Relaxed surfaces of AuPt7Zr2 (C2/m)

Miller indices refer to the conventional cell with roughly a = 9.8 Å, b = 5.7 Å, c = 23.2 Å, beta = 90.0°. A slab's termination, or an adsorbate's site, needn't be the most stable one. Unless it was free, the lattice is the bulk crystal's, which may come from another functional.

A (001) slab (4 Au, 28 Pt and 8 Zr atoms), relaxed in RPBE:
40
Lattice="5.7575 0 0 2.878 4.9866 0 0 0 36.2317" pbc="T T F"
Au 2.828 1.633 7.38
Au 7.142 4.124 7.466
Pt 5.706 1.612 7.633
Pt 4.248 4.136 7.633
Zr 0.026 0.015 9.887
Pt 2.899 0.006 9.938
Pt 1.454 2.508 9.938
Pt 4.329 2.5 9.94
Zr 5.759 3.325 12.175
Pt 1.454 0.839 12.263
Pt 4.286 0.848 12.256
Pt 2.877 3.288 12.256
Zr 8.632 4.985 14.523
Pt 4.322 2.496 14.609
Pt 7.191 2.497 14.617
Pt 5.758 4.98 14.617
Zr 2.879 1.662 16.943
Pt 5.756 1.661 16.945
Pt 4.316 4.155 16.945
Pt 7.196 4.155 16.95
Pt 1.441 0.832 19.282
Pt 4.321 0.833 19.287
Pt 2.881 3.326 19.287
Zr 5.758 3.325 19.289
Pt 2.879 0.007 21.615
Pt 1.446 2.49 21.615
Pt 4.315 2.492 21.622
Zr 0.005 0.003 21.708
Pt 5.76 1.7 23.976
Pt 4.351 4.139 23.976
Pt 7.183 4.148 23.968
Zr 2.878 1.662 24.057
Pt 4.307 2.487 26.292
Pt 7.182 2.479 26.294
Pt 5.738 4.981 26.294
Zr 8.61 4.972 26.345
Pt 4.389 0.851 28.599
Pt 2.931 3.376 28.599
Au 1.495 0.863 28.766
Au 5.809 3.355 28.851

A (001) slab with H added as an adsorbate (4 Au, 1 H, 28 Pt and 8 Zr atoms), relaxed in RPBE with the first 32 atoms held:
41
Lattice="5.7575 0 0 2.878 4.9866 0 0 0 36.2317" pbc="T T F"
Au 2.828 1.633 6.13
Au 7.142 4.124 6.216
Pt 5.706 1.612 6.383
Pt 4.248 4.136 6.383
Zr 0.026 0.015 8.637
Pt 2.899 0.006 8.688
Pt 1.454 2.508 8.688
Pt 4.329 2.5 8.69
Zr 5.759 3.325 10.925
Pt 1.454 0.839 11.013
Pt 4.286 0.848 11.006
Pt 2.877 3.288 11.006
Zr 8.632 4.985 13.273
Pt 4.322 2.496 13.359
Pt 7.191 2.497 13.367
Pt 5.758 4.98 13.367
Zr 2.879 1.662 15.693
Pt 5.756 1.661 15.695
Pt 4.316 4.155 15.695
Pt 7.196 4.155 15.7
Pt 1.441 0.832 18.032
Pt 4.321 0.833 18.037
Pt 2.881 3.326 18.037
Zr 5.758 3.325 18.039
Pt 2.879 0.007 20.365
Pt 1.446 2.49 20.365
Pt 4.315 2.492 20.372
Zr 0.005 0.003 20.458
Pt 5.76 1.7 22.726
Pt 4.351 4.139 22.726
Pt 7.183 4.148 22.718
Zr 2.878 1.662 22.807
Pt 2.875 0.003 25.037
Pt 1.44 2.49 25.036
Pt 4.311 2.489 25.057
Zr 8.617 4.977 25.105
Pt 4.433 0.88 27.393
Pt 2.974 3.401 27.394
Au 1.552 0.898 27.489
Au 5.817 3.361 27.598
H 7.987 4.616 28.452

A (001) slab with OH added as an adsorbate (4 Au, 1 H, 1 O, 28 Pt and 8 Zr atoms), relaxed in RPBE with the first 32 atoms held:
42
Lattice="5.7575 0 0 2.878 4.9866 0 0 0 36.2317" pbc="T T F"
Au 2.828 1.633 6.13
Au 7.142 4.124 6.216
Pt 5.706 1.612 6.383
Pt 4.248 4.136 6.383
Zr 0.026 0.015 8.637
Pt 2.899 0.006 8.688
Pt 1.454 2.508 8.688
Pt 4.329 2.5 8.69
Zr 5.759 3.325 10.925
Pt 1.454 0.839 11.013
Pt 4.286 0.848 11.006
Pt 2.877 3.288 11.006
Zr 8.632 4.985 13.273
Pt 4.322 2.496 13.359
Pt 7.191 2.497 13.367
Pt 5.758 4.98 13.367
Zr 2.879 1.662 15.693
Pt 5.756 1.661 15.695
Pt 4.316 4.155 15.695
Pt 7.196 4.155 15.7
Pt 1.441 0.832 18.032
Pt 4.321 0.833 18.037
Pt 2.881 3.326 18.037
Zr 5.758 3.325 18.039
Pt 2.879 0.007 20.365
Pt 1.446 2.49 20.365
Pt 4.315 2.492 20.372
Zr 0.005 0.003 20.458
Pt 5.76 1.7 22.726
Pt 4.351 4.139 22.726
Pt 7.183 4.148 22.718
Zr 2.878 1.662 22.807
Pt 2.893 0.004 25.018
Pt 1.449 2.503 25.018
Zr 0.009 0.005 25.071
Pt 4.302 2.484 25.126
Pt 4.537 0.909 27.4
Au 1.689 0.975 27.429
Pt 3.055 3.475 27.4
Au 5.863 3.386 27.528
O 7.997 4.618 29.123
H 0.128 0.074 29.533

A (001) slab with OH added as an adsorbate (4 Au, 1 H, 1 O, 28 Pt and 8 Zr atoms), relaxed in RPBE with the first 32 atoms held:
42
Lattice="5.7575 0 0 2.878 4.9866 0 0 0 36.2317" pbc="T T F"
Au 2.828 1.633 6.13
Au 7.142 4.124 6.216
Pt 5.706 1.612 6.383
Pt 4.248 4.136 6.383
Zr 0.026 0.015 8.637
Pt 2.899 0.006 8.688
Pt 1.454 2.508 8.688
Pt 4.329 2.5 8.69
Zr 5.759 3.325 10.925
Pt 1.454 0.839 11.013
Pt 4.286 0.848 11.006
Pt 2.877 3.288 11.006
Zr 8.632 4.985 13.273
Pt 4.322 2.496 13.359
Pt 7.191 2.497 13.367
Pt 5.758 4.98 13.367
Zr 2.879 1.662 15.693
Pt 5.756 1.661 15.695
Pt 4.316 4.155 15.695
Pt 7.196 4.155 15.7
Pt 1.441 0.832 18.032
Pt 4.321 0.833 18.037
Pt 2.881 3.326 18.037
Zr 5.758 3.325 18.039
Pt 2.879 0.007 20.365
Pt 1.446 2.49 20.365
Pt 4.315 2.492 20.372
Zr 0.005 0.003 20.458
Pt 5.76 1.7 22.726
Pt 4.351 4.139 22.726
Pt 7.183 4.148 22.718
Zr 2.878 1.662 22.807
Pt 2.892 0.007 25.018
Pt 1.452 2.502 25.018
Zr 0.008 0.005 25.071
Pt 4.301 2.484 25.124
Pt 4.538 0.913 27.402
Au 1.691 0.977 27.436
Pt 3.058 3.478 27.402
Au 5.865 3.388 27.512
O 8.13 4.696 29.126
H 7.34 4.24 29.477
